Relaxed point defects in GeSi2O6 (C2/c)

Each is one defect in a periodic cell, named by the atoms that it adds and removes. Nearby atoms may have rearranged, and its site needn't be the most stable one. Unless it was free, the lattice is the bulk crystal's, which may come from another functional.

Si in place of one O atom (Ge12O71Si25, charge -1, atomic moments summing to 0.6 μB), loosely relaxed in r2SCAN:
108
Lattice="1.7988 -8.4532 -4.9356 -1.0771 4.2266 -9.8736 11.148 0 -4.9309" pbc="T T T"
Ge 11.493 -3.302 -18.674
O 7.802 -4.193 -17.454
Si 11.31 -3.079 -16.362
Ge 10.572 -5.21 -16.338
O 7.112 -1.966 -16.304
Si 7.677 -3.435 -16.042
O 9.126 -3.34 -15.315
O 6.739 -4.245 -15.014
O 4.03 -4.195 -14.591
O 8.673 -0.051 -14.609
O 1.786 -2.211 -14.124
O 6.187 -0.638 -14.124
O 10.817 -4.874 -13.961
O 11.072 -2.319 -13.753
O 6.23 1.94 -13.8
Si 2.177 -0.748 -13.662
Si 3.085 -4.993 -13.56
Si 6.773 -4.952 -13.583
Ge 4.906 0.803 -13.563
Si 6.802 3.421 -13.647
Ge 9.618 -3.439 -13.54
Si 7.755 -0.768 -13.505
O 8.249 -2.241 -13.171
O 8.361 3.249 -13.244
O 8.323 -4.823 -12.973
O 3.722 -0.619 -13.001
O 5.843 -4.176 -12.527
O 1.238 -0.191 -12.481
O 10.57 -0.086 -12.533
O 7.785 0.106 -12.158
O 3.02 -4.267 -12.132
O 9.982 -3.593 -11.631
O 5.291 0.669 -11.642
O 10.065 -6.199 -11.373
O 0.816 2.203 -11.42
O 5.571 -1.863 -11.302
O 10.184 2.157 -11.321
Ge 8.712 -5.031 -11.115
Si 11.556 -3.461 -11.062
Si 5.93 -3.41 -11.124
Ge 4.143 -0.77 -11.071
Si 10.606 0.646 -11.121
Si 1.267 0.702 -11.146
Si 6.86 0.811 -11.066
O 7.287 -6.131 -10.889
Si 2.303 -3.475 -10.908
O 7.312 2.331 -10.877
O 2.932 -2.017 -10.731
O 12.161 -7.9 -10.62
O 7.471 -3.575 -10.525
O 2.824 0.603 -10.536
O 4.964 -4.152 -10.069
O 9.677 -0.124 -10.077
O 0.338 -0.025 -10.058
O 6.918 0.062 -9.657
O 2.292 -4.353 -9.554
O 11.527 -4.078 -9.587
O -0.214 3.529 -9.321
O 9.015 -4.847 -9.227
O 4.457 -0.564 -9.172
O 4.496 -6.457 -8.84
O 10.977 -6.523 -8.848
O 9.235 -2.333 -8.783
O 4.542 1.974 -8.809
Si 10.58 -5.002 -8.679
Si 4.957 -4.938 -8.668
Si 0.377 -0.8 -8.658
Ge 7.8 -3.421 -8.629
Si 9.694 -0.813 -8.633
Si 6.013 -0.708 -8.581
Ge 3.169 0.822 -8.628
Si 1.218 -5.042 -8.544
O 1.686 -6.583 -8.42
O 6.45 -2.233 -8.415
O 1.774 1.947 -8.449
O 6.523 -4.813 -8.073
O 1.941 -0.616 -8.073
O 4.072 -4.164 -7.579
O 8.759 -0.019 -7.611
O 10.612 -4.456 -7.177
O 6.007 0.045 -7.177
O 1.349 -4.322 -7.102
O 3.513 -7.87 -6.761
O 8.16 -3.623 -6.73
O 3.502 0.665 -6.718
O 3.723 -1.855 -6.391
Ge 6.879 -5.019 -6.158
Si 9.742 -3.559 -6.161
Si 4.118 -3.386 -6.191
Ge 2.286 -0.783 -6.16
Si 8.762 0.751 -6.196
Si 5.053 -7.667 -6.128
O 10.265 -2.06 -6.069
Si 5.067 0.794 -6.119
O 5.452 -6.127 -5.965
O 0.911 -1.947 -6.027
O 5.668 -3.583 -5.595
O 1.019 0.594 -5.598
O 7.809 -0.055 -5.191
O 3.176 -4.014 -5.064
O 5.091 0.039 -4.709
O 2.615 -0.604 -4.258
Ge 1.335 0.816 -3.69
Si 4.171 -0.738 -3.649
O 4.604 -2.262 -3.46
O 0.126 -0.677 -3.156
O 4.207 0.044 -2.255
Ge 0.487 -0.894 -1.275

Si in place of one O atom (Ge12O71Si25, charge -3, atomic moments summing to 0.4 μB), loosely relaxed in r2SCAN:
108
Lattice="1.7988 -8.4532 -4.9356 -1.0771 4.2266 -9.8736 11.148 0 -4.9309" pbc="T T T"
Ge 11.442 -3.421 -18.496
O 7.654 -4.223 -17.482
O 11.706 -3.719 -16.62
O 7.152 -1.992 -16.2
Ge 10.476 -5.091 -16.097
Si 7.672 -3.484 -16.068
O 9.242 -3.599 -15.499
O 6.794 -4.345 -15.037
O 4.017 -4.036 -14.539
O 8.639 0.128 -14.466
O 10.865 -4.865 -14.21
O 6.199 -0.604 -14.176
O 1.71 -2.341 -13.864
O 10.964 -2.244 -13.881
O 6.263 1.982 -13.911
Si 6.869 -5.017 -13.589
Ge 9.6 -3.403 -13.627
Ge 4.891 0.793 -13.601
Si 6.762 3.458 -13.616
Si 3.126 -4.857 -13.474
Si 7.715 -0.75 -13.497
O 3.755 -0.652 -13.491
O 8.197 -2.272 -13.413
O 8.427 -4.846 -13.027
O 8.33 3.536 -13.047
O 5.968 -4.163 -12.59
O 10.492 -0.214 -12.373
O 3.101 -3.932 -12.154
O 7.758 -0.039 -12.065
O 10.017 -3.578 -11.775
O 5.294 0.773 -11.8
O 10.107 -6.269 -11.537
O 10.02 2.153 -11.327
Si 11.592 -3.513 -11.213
Si 6.08 -3.426 -11.174
O 5.76 -1.9 -11.236
Ge 8.841 -5.063 -11.083
Ge 3.904 -1.02 -11.062
Si 10.513 0.671 -11.055
Si 6.754 0.776 -11.098
Si 2.072 -3.474 -11.004
O 0.925 2.555 -10.955
O 7.42 -6.192 -10.905
Si 1.227 0.954 -10.884
O 7.271 2.294 -10.933
O 7.629 -3.653 -10.556
O 12.138 -7.898 -10.542
O 2.163 -2.013 -10.463
O 2.724 0.82 -10.266
O 5.129 -4.304 -10.217
O 11.536 -4.64 -10.11
O 2.263 -4.592 -9.859
O 9.627 -0.066 -9.948
O 0.218 0.254 -9.818
O 6.764 0.155 -9.62
O 9.246 -4.86 -9.22
O -0.291 3.614 -9.1
O 4.347 -0.679 -8.943
O 4.484 -6.415 -8.809
Si 5.074 -4.929 -8.761
O 9.409 -2.407 -8.792
Si 1.27 -5.048 -8.7
Ge 7.941 -3.478 -8.658
O 4.633 1.913 -8.68
Si 10.931 -4.93 -8.552
Si 9.755 -0.868 -8.577
Si 0.31 -0.769 -8.603
Si 5.951 -0.77 -8.58
O 11.131 -6.563 -8.473
O 6.607 -2.24 -8.514
Ge 3.177 0.843 -8.512
O 1.663 -6.554 -8.323
O 1.869 2.138 -8.176
O 6.638 -4.857 -8.132
O 4.212 -3.905 -7.885
O 1.838 -0.58 -7.931
O 1.377 -4.02 -7.485
O 8.764 -0.202 -7.519
O 6.036 -0.105 -7.103
O 10.399 -4.665 -6.998
O 3.485 -7.731 -6.71
O 8.166 -3.574 -6.716
O 3.513 0.635 -6.626
Si 4.153 -3.443 -6.359
Ge 6.919 -4.982 -6.185
O 3.619 -1.942 -6.248
Si 8.776 0.717 -6.211
Si 5.053 -7.633 -6.129
O 5.516 -6.111 -6.119
Si 9.738 -3.555 -6.091
O 10.349 -2.075 -6.066
Ge 2.226 -0.812 -6.093
Si 5.115 0.752 -6.111
O 0.889 -2.038 -5.837
O 5.7 -3.532 -5.736
O 3.233 -4.53 -5.632
O 0.941 0.606 -5.528
O 7.834 0.08 -5.099
O 5.09 0.076 -4.659
O 2.592 -0.556 -4.219
Si 3.274 -5.023 -4.076
O 4.578 -2.265 -3.556
Si 4.162 -0.741 -3.644
Ge 1.334 0.856 -3.646
Si 1.746 -3.8 -3.066
O 0.161 -0.636 -3.075
O 4.161 -0.026 -2.215
Ge 0.467 -0.778 -1.159

Ge in place of one O atom (Ge13O71Si24, charge +2), loosely relaxed in r2SCAN:
108
Lattice="1.7988 -8.4532 -4.9356 -1.0771 4.2266 -9.8736 11.148 0 -4.9309" pbc="T T T"
Ge 11.379 -3.527 -18.854
O 7.839 -4.144 -17.46
O 7.105 -1.931 -16.32
Ge 10.717 -5.049 -16.104
Si 7.651 -3.403 -16.06
Ge 10.891 -2.48 -16.01
O 9.134 -3.23 -15.313
O 6.778 -4.221 -14.995
O 3.997 -4.159 -14.586
O 8.676 -0.067 -14.626
O 6.185 -0.604 -14.122
O 10.794 -4.856 -13.981
O 10.987 -2.27 -13.851
O 6.311 1.998 -13.798
Si 3.075 -5.025 -13.593
Si 6.759 -4.97 -13.584
O 1.622 -2.42 -13.634
Ge 4.948 0.84 -13.571
Si 6.849 3.494 -13.65
Si 2.153 -0.887 -13.549
Si 7.752 -0.733 -13.489
Ge 9.541 -3.434 -13.446
O 8.491 3.534 -13.285
O 8.201 -2.231 -13.138
O 8.312 -4.836 -12.96
O 3.718 -0.675 -12.971
O 5.831 -4.181 -12.517
O 1.222 -0.11 -12.498
O 10.542 -0.055 -12.536
O 7.797 0.148 -12.158
O 2.993 -4.388 -12.12
O 5.304 0.717 -11.679
O 9.96 -3.617 -11.608
O 10.105 -6.205 -11.394
O 0.865 2.246 -11.391
O 5.604 -1.823 -11.314
O 10.225 2.21 -11.292
Si 5.997 -3.345 -11.173
Ge 8.704 -5.11 -11.091
Ge 4.145 -0.738 -11.097
Si 1.291 0.732 -11.14
Si 10.594 0.681 -11.121
Si 6.884 0.923 -11.097
Si 11.535 -3.482 -11.039
O 7.375 2.446 -10.984
O 7.271 -6.183 -10.896
O 12.137 -7.85 -10.76
O 2.956 -2.091 -10.826
Si 3.12 -3.671 -10.715
O 7.449 -3.659 -10.5
O 2.834 0.57 -10.531
O 4.758 -4.04 -10.14
O 9.649 -0.101 -10.102
O 0.342 0.01 -10.052
O 6.89 0.21 -9.666
O 2.16 -4.271 -9.628
O 11.57 -4.259 -9.64
O -0.259 3.556 -9.349
O 9.054 -4.939 -9.22
O 4.462 -0.589 -9.197
O 4.484 -6.417 -8.948
O 9.303 -2.402 -8.853
O 4.512 1.97 -8.809
Si 9.702 -0.858 -8.703
Si 10.611 -5.052 -8.644
Si 4.962 -4.939 -8.648
Ge 7.83 -3.416 -8.627
Si 0.369 -0.747 -8.639
Si 6.042 -0.672 -8.63
Ge 3.172 0.782 -8.616
O 11.136 -6.581 -8.456
Si 1.214 -5.028 -8.545
O 6.501 -2.201 -8.547
O 1.751 1.909 -8.519
O 1.708 -6.55 -8.437
O 6.519 -4.775 -8.14
O 1.923 -0.666 -8.056
O 8.706 -0.126 -7.679
O 4.048 -4.151 -7.616
O 10.612 -4.417 -7.175
O 1.335 -4.241 -7.154
O 6.02 0.001 -7.183
O 3.513 -7.852 -6.79
O 8.148 -3.599 -6.743
O 3.504 0.582 -6.729
O 3.599 -2.001 -6.255
Si 8.72 0.711 -6.325
Si 5.069 -7.689 -6.161
Si 9.728 -3.528 -6.157
Ge 6.866 -5.001 -6.144
Si 4.059 -3.517 -6.137
O 10.267 -2.03 -6.065
Ge 2.244 -0.834 -6.133
Si 5.067 0.731 -6.123
O 5.462 -6.141 -6.048
O 0.823 -1.953 -5.966
O 5.651 -3.601 -5.594
O 1.013 0.589 -5.609
O 7.835 0.031 -5.185
O 3.203 -4.419 -5.118
O 5.106 -0.025 -4.716
O 2.603 -0.593 -4.25
Si 4.165 -0.784 -3.662
Ge 1.346 0.825 -3.73
O 4.577 -2.324 -3.501
O 0.12 -0.673 -3.202
O 4.222 -0.017 -2.254
Ge 0.511 -0.909 -1.375

Ge in place of one O atom (Ge13O71Si24, charge +4), loosely relaxed in r2SCAN:
108
Lattice="1.7988 -8.4532 -4.9356 -1.0771 4.2266 -9.8736 11.148 0 -4.9309" pbc="T T T"
Ge 11.421 -3.503 -18.82
O 7.712 -4.151 -17.478
O 7.2 -1.924 -16.209
Si 7.636 -3.446 -16.054
Ge 11.018 -1.736 -16.112
Ge 10.345 -5.16 -15.885
O 9.251 -3.564 -15.452
O 6.756 -4.242 -14.991
O 3.957 -4.142 -14.576
O 8.707 -0.04 -14.617
O 10.829 -4.773 -14.096
O 6.175 -0.582 -14.149
O 10.856 -2.117 -13.864
O 6.368 1.977 -13.716
Si 3.06 -5.042 -13.599
Si 6.775 -5.01 -13.591
O 1.672 -2.437 -13.607
Si 2.171 -0.894 -13.566
Ge 4.944 0.846 -13.587
Si 6.834 3.494 -13.56
Ge 9.531 -3.397 -13.485
Si 7.728 -0.743 -13.542
O 8.136 -2.281 -13.334
O 8.342 -4.852 -12.987
O 3.706 -0.672 -12.989
O 8.458 3.723 -12.875
O 10.559 0.247 -12.576
O 5.832 -4.259 -12.513
O 1.191 -0.204 -12.432
O 7.799 0.058 -12.159
O 2.984 -4.476 -12.099
O 9.929 -3.577 -11.653
O 5.277 0.63 -11.687
O 5.575 -1.882 -11.35
O 0.844 2.254 -11.422
O 10.119 -6.186 -11.321
Si 5.983 -3.397 -11.186
O 10.061 2.401 -11.197
Ge 8.691 -5.098 -11.104
Si 11.491 -3.387 -11.065
Ge 4.134 -0.792 -11.117
Si 6.825 0.718 -11.078
Si 1.357 0.793 -11.147
Si 10.561 0.863 -11.091
O 7.285 -6.188 -10.902
O 2.916 -2.116 -10.881
O 7.144 2.283 -10.863
O 12.157 -7.866 -10.718
Si 3.134 -3.692 -10.729
O 2.86 0.561 -10.552
O 7.447 -3.66 -10.514
O 4.759 -4.059 -10.133
O 0.365 -0.087 -10.119
O 9.631 0.001 -10.118
O 6.895 -0.007 -9.668
O 2.176 -4.234 -9.616
O 11.535 -4.068 -9.611
O -0.303 3.526 -9.321
O 9.055 -4.899 -9.216
O 4.424 -0.64 -9.193
O 4.482 -6.421 -8.922
O 9.252 -2.339 -8.872
O 4.554 1.921 -8.828
Si 10.616 -5.006 -8.708
Si 9.668 -0.795 -8.728
Si 1.253 -4.994 -8.551
Si 4.968 -4.946 -8.623
Ge 7.815 -3.407 -8.638
Si 5.986 -0.764 -8.587
Ge 3.192 0.774 -8.626
O 1.736 1.879 -8.637
O 11.217 -6.492 -8.549
O 6.413 -2.3 -8.475
Si 0.335 -0.662 -8.545
O 1.685 -6.52 -8.409
O 6.54 -4.821 -8.127
O 1.907 -0.632 -8.063
O 8.706 -0.064 -7.667
O 4.044 -4.155 -7.6
O 1.267 -4.194 -7.17
O 6.01 -0.028 -7.169
O 10.668 -4.531 -7.118
O 3.492 -7.842 -6.782
O 8.18 -3.623 -6.765
O 3.49 0.604 -6.733
O 3.552 -1.99 -6.257
Si 8.741 0.725 -6.291
Si 5.055 -7.687 -6.156
Ge 6.878 -5.021 -6.162
Si 9.727 -3.529 -6.158
Si 4.049 -3.496 -6.132
O 10.297 -2.051 -6.1
O 0.742 -1.836 -6.084
Ge 2.231 -0.783 -6.136
Si 5.058 0.73 -6.124
O 5.476 -6.146 -6.043
O 5.646 -3.587 -5.596
O 0.982 0.708 -5.606
O 3.167 -4.389 -5.107
O 7.968 -0.028 -5.111
O 5.092 -0.025 -4.719
O 2.572 -0.58 -4.264
Si 4.145 -0.779 -3.668
Ge 1.328 0.85 -3.726
O 4.572 -2.32 -3.492
O 0.096 -0.641 -3.22
O 4.189 -0.027 -2.252
Ge 0.496 -0.873 -1.395

Ge in place of one O atom (Ge13O71Si24, charge +6), loosely relaxed in r2SCAN:
108
Lattice="1.7988 -8.4532 -4.9356 -1.0771 4.2266 -9.8736 11.148 0 -4.9309" pbc="T T T"
Ge 11.431 -3.371 -18.395
O 7.628 -4.154 -17.469
O 7.098 -1.948 -16.154
Ge 10.471 -5.028 -16.009
Si 7.651 -3.451 -16.025
O 9.254 -3.557 -15.461
O 6.759 -4.265 -14.979
O 3.974 -4.291 -14.591
O 8.735 -0.012 -14.57
Si 2.824 -1.281 -14.266
O 10.839 -4.839 -14.105
O 6.218 -0.566 -14.11
O 1.79 -2.384 -13.799
O 6.366 2.003 -13.761
Si 6.826 -5.042 -13.592
Ge 9.57 -3.433 -13.566
Si 6.782 3.535 -13.577
O 11.043 -2.343 -13.524
Si 7.787 -0.761 -13.498
Ge 5.002 0.878 -13.482
O 8.208 -2.292 -13.338
O 3.789 -0.658 -13.084
O 8.389 -4.857 -12.974
O 8.354 3.697 -12.977
O 10.697 0.128 -12.61
O 5.854 -4.392 -12.499
O 3.059 -4.723 -12.111
O 7.863 0.039 -12.122
O 0.692 -3.631 -11.661
O 9.944 -3.551 -11.563
O 5.342 0.551 -11.643
O 5.602 -2.017 -11.382
O 10.203 -6.044 -11.222
Ge 4.158 -0.991 -11.233
Si 10.57 0.794 -11.169
O 10.085 2.295 -11.238
Ge 8.715 -5.028 -11.081
Si 2.285 -3.683 -11.096
Si 5.936 -3.56 -11.136
Si 11.497 -3.463 -11.108
O 2.856 -2.2 -11.07
Si 6.909 0.745 -11.042
O 7.385 -6.211 -10.903
O 7.292 2.292 -10.869
O 2.911 0.425 -10.65
Si 1.363 0.919 -10.655
O 12.112 -7.72 -10.475
O 7.484 -3.684 -10.498
O 0.374 -0.248 -10.207
O 9.716 -0.087 -10.149
O 4.981 -4.259 -10.044
O 2.233 -4.325 -9.625
O 6.997 -0.067 -9.642
O 11.622 -3.824 -9.407
O 4.479 -0.77 -9.265
O -0.323 3.501 -9.277
O 1.622 1.769 -9.167
O 9.113 -4.838 -9.138
O 4.593 1.876 -8.915
O 9.152 -2.287 -8.816
Ge 3.368 0.619 -8.771
O 4.555 -6.5 -8.716
Si 0.335 -0.826 -8.696
Si 9.506 -0.756 -8.736
Si 1.215 3.325 -8.701
Si 1.236 -5.016 -8.581
Si 4.994 -4.94 -8.607
Ge 7.808 -3.467 -8.625
Si 6.031 -0.841 -8.614
Si 10.623 -4.922 -8.495
O 1.652 -6.582 -8.374
O 11.24 -6.359 -8.441
O 6.416 -2.37 -8.402
O 11.221 -0.881 -8.177
O 1.935 -0.667 -8.12
O 6.538 -4.892 -7.943
O 4.054 -4.17 -7.562
O 8.857 0.114 -7.582
O 5.948 -8.236 -7.16
O 5.976 -0.079 -7.206
O 1.305 -4.3 -7.117
O 10.718 -4.122 -7.133
O 3.504 0.689 -6.834
O 8.203 -3.561 -6.706
O 3.651 -1.867 -6.307
Ge 2.325 -0.683 -6.307
Si 4.12 -3.385 -6.178
Si 5.101 0.753 -6.162
Si 8.741 0.856 -6.16
Si 4.918 -7.702 -6.071
Ge 7.001 -4.849 -6.094
Si 9.738 -3.439 -6.063
O 10.155 -1.895 -5.93
O 1.02 -1.984 -5.702
O 4.972 -6.126 -5.597
O 5.677 -3.56 -5.556
O 1.047 0.617 -5.589
O 3.212 -4.182 -5.06
O 7.82 0.076 -5.119
O 4.931 0.047 -4.741
O 2.539 -0.797 -4.09
Ge 1.278 -2.193 -3.787
Ge 1.328 0.954 -3.734
Si 4.247 -0.71 -3.539
O 4.678 -2.222 -3.34
O 1.838 -2.431 -2.034
O 1.594 0.442 -1.837
Ge 0.213 -0.644 -1.163

Ge in place of one O atom (Ge13O71Si24, charge -2), loosely relaxed in r2SCAN:
108
Lattice="1.7988 -8.4532 -4.9356 -1.0771 4.2266 -9.8736 11.148 0 -4.9309" pbc="T T T"
Ge 11.53 -3.347 -18.646
O 7.794 -4.193 -17.444
Ge 10.583 -5.061 -16.281
Ge 11.258 -2.775 -16.349
O 7.073 -1.998 -16.287
Si 7.622 -3.475 -16.013
O 9.002 -3.408 -15.209
O 6.651 -4.308 -15.027
O 4.03 -4.203 -14.604
O 8.685 -0.112 -14.626
O 1.841 -2.226 -14.161
O 6.191 -0.623 -14.124
O 10.817 -4.834 -13.948
O 6.237 1.949 -13.795
Si 2.201 -0.768 -13.676
Si 3.104 -5.027 -13.574
Si 6.76 -4.978 -13.581
O 11.01 -2.266 -13.647
Ge 4.913 0.82 -13.553
Si 6.822 3.429 -13.627
Ge 9.588 -3.423 -13.508
Si 7.751 -0.762 -13.488
O 8.37 3.263 -13.222
O 8.222 -2.224 -13.09
O 8.301 -4.829 -12.959
O 3.747 -0.611 -13.017
O 5.837 -4.194 -12.524
O 1.269 -0.193 -12.497
O 10.582 0.033 -12.538
O 7.794 0.155 -12.172
O 3.079 -4.352 -12.129
O 9.969 -3.611 -11.611
O 5.302 0.673 -11.636
O 0.839 2.19 -11.464
O 10.036 -6.225 -11.44
O 5.617 -1.86 -11.317
Si 1.285 0.691 -11.158
O 10.155 2.217 -11.235
Ge 8.704 -5.056 -11.117
Si 5.938 -3.414 -11.131
Si 11.547 -3.449 -11.061
Ge 4.162 -0.799 -11.09
Si 10.588 0.711 -11.098
Si 6.878 0.857 -11.066
Si 2.249 -3.511 -10.994
O 7.274 -6.149 -10.877
O 7.332 2.366 -10.867
O 2.981 -2.076 -10.802
O 12.194 -7.946 -10.625
O 7.474 -3.594 -10.525
O 2.84 0.567 -10.543
O 4.977 -4.139 -10.063
O 9.677 -0.114 -10.073
O 0.345 0.002 -10.053
O 6.926 0.077 -9.665
O 2.292 -4.333 -9.58
O 11.529 -4.08 -9.592
O -0.183 3.463 -9.344
O 9.017 -4.863 -9.235
O 4.468 -0.596 -9.179
O 10.97 -6.554 -9.022
O 4.494 -6.447 -8.84
O 9.237 -2.33 -8.797
O 4.561 1.936 -8.783
Si 10.593 -5.05 -8.715
Si 4.955 -4.928 -8.67
Si 1.226 -5.008 -8.561
Ge 7.815 -3.431 -8.635
Si 0.352 -0.759 -8.642
Si 9.691 -0.806 -8.628
Si 6.03 -0.709 -8.593
Ge 3.184 0.782 -8.637
O 1.802 1.913 -8.496
O 1.686 -6.554 -8.396
O 6.474 -2.23 -8.421
O 6.52 -4.812 -8.069
O 1.93 -0.63 -8.067
O 4.073 -4.156 -7.577
O 8.773 -0.033 -7.578
O 10.602 -4.497 -7.215
O 6.002 0.032 -7.183
O 1.353 -4.278 -7.117
O 3.515 -7.873 -6.769
O 8.173 -3.644 -6.734
O 3.496 0.652 -6.719
O 3.704 -1.855 -6.39
Ge 6.872 -5.018 -6.153
Si 9.761 -3.608 -6.175
Si 4.116 -3.38 -6.189
Ge 2.268 -0.778 -6.152
Si 8.787 0.759 -6.155
Si 5.043 -7.656 -6.127
O 10.298 -2.116 -6.082
Si 5.063 0.779 -6.125
O 5.435 -6.113 -5.953
O 0.884 -1.928 -5.999
O 5.671 -3.567 -5.595
O 1.011 0.617 -5.585
O 7.808 -0.074 -5.189
O 3.18 -4.004 -5.059
O 5.092 0.021 -4.718
O 2.612 -0.595 -4.259
Ge 1.325 0.832 -3.684
Si 4.165 -0.731 -3.647
O 4.605 -2.25 -3.442
O 0.128 -0.676 -3.163
O 4.203 0.081 -2.271
Ge 0.497 -0.922 -1.285

Ge in place of one O atom (Ge13O71Si24, charge -4), loosely relaxed in r2SCAN:
108
Lattice="1.7988 -8.4532 -4.9356 -1.0771 4.2266 -9.8736 11.148 0 -4.9309" pbc="T T T"
Ge 11.316 -3.326 -18.476
O 7.653 -4.275 -17.462
O 11.707 -3.636 -16.509
O 7.289 -1.953 -16.252
Si 7.683 -3.486 -16.068
Ge 10.562 -5.087 -16.012
Si 3.811 -3.378 -15.746
O 9.234 -3.654 -15.469
O 6.75 -4.193 -14.996
O 4.111 -4.574 -14.638
O 8.717 -0.045 -14.584
O 10.872 -4.872 -14.108
O 6.256 -0.636 -14.081
Ge 2.302 -2.458 -13.903
O 10.938 -2.288 -13.779
O 6.516 1.895 -13.696
Si 6.703 -5.009 -13.625
Ge 9.592 -3.469 -13.602
Si 6.835 3.452 -13.57
Si 7.788 -0.781 -13.486
Ge 5.025 0.94 -13.494
O 8.22 -2.315 -13.344
O 8.297 -4.905 -13.054
O 3.738 -0.3 -13.03
O 8.37 3.585 -12.978
O 1.195 0.268 -12.683
O 10.621 -0.019 -12.558
O 5.856 -4.197 -12.528
O 7.81 -0.071 -12.053
O 3.083 -4.645 -12.05
O 9.913 -3.737 -11.711
O 5.362 0.67 -11.596
O 5.456 -1.906 -11.401
O 9.992 -6.286 -11.322
Si 2.229 -3.469 -11.276
O 10.114 2.207 -11.305
O 0.712 2.29 -11.324
Ge 8.649 -5.079 -11.17
Si 1.213 0.799 -11.167
Si 11.445 -3.547 -11.065
Si 5.909 -3.413 -11.135
Ge 4.068 -0.75 -11.115
Si 10.601 0.697 -11.119
O 7.193 -6.053 -10.867
O 2.821 -2.017 -10.852
Si 6.899 0.664 -10.922
O 7.394 2.194 -10.802
O 12.008 -7.932 -10.632
O 7.48 -3.548 -10.571
O 2.774 0.61 -10.611
O 0.255 -0.094 -10.218
O 9.603 -0.041 -10.083
O 5.008 -4.13 -10.018
O 11.54 -4.475 -9.746
O 2.2 -4.163 -9.746
O 6.784 -0.141 -9.563
O 9.015 -4.881 -9.246
O 4.383 -0.598 -9.238
O -0.308 3.361 -9.25
O 4.478 -6.433 -8.854
O 9.275 -2.37 -8.863
O 4.413 1.97 -8.942
Si 0.358 -0.785 -8.753
Si 1.334 -4.922 -8.652
Ge 7.842 -3.458 -8.657
Si 9.659 -0.827 -8.687
Si 10.548 -5.076 -8.632
Si 5.013 -4.959 -8.644
Ge 3.092 0.703 -8.627
Si 1.231 3.262 -8.643
O 1.604 1.712 -8.542
O 10.814 -6.621 -8.384
O 1.758 -6.447 -8.411
O 6.52 -2.318 -8.399
Si 5.796 -0.871 -8.342
O 1.915 -0.767 -8.31
O 6.586 -4.891 -8.055
O 11.174 -0.631 -8.054
O 8.65 -0.126 -7.653
O 4.152 -4.21 -7.508
O 10.657 -4.29 -7.246
O 1.307 -4.139 -7.236
O 6.064 0.293 -7.216
O 5.934 -8.172 -7.074
O 4.668 -1.673 -6.998
O 3.484 0.795 -6.835
O 3.415 -7.839 -6.732
O 8.215 -3.662 -6.74
Si 4.47 -3.109 -6.37
Si 8.665 0.644 -6.255
Si 4.958 0.861 -6.174
Ge 6.963 -5.05 -6.103
Si 9.765 -3.537 -6.139
O 10.174 -2.017 -6.004
Ge 2.162 -1.089 -6.019
O 5.558 -6.106 -5.771
O 0.491 -2.027 -5.778
O 5.862 -3.531 -5.552
O 0.951 0.576 -5.509
O 3.369 -3.407 -5.177
O 7.779 -0.12 -5.143
O 4.948 0.206 -4.709
O 2.563 -0.62 -3.968
Si 3.278 -4.495 -3.94
Ge 1.34 0.806 -3.664
Si 4.151 -0.538 -3.512
O 4.861 -1.977 -3.383
Ge 0.391 -0.813 -1.216
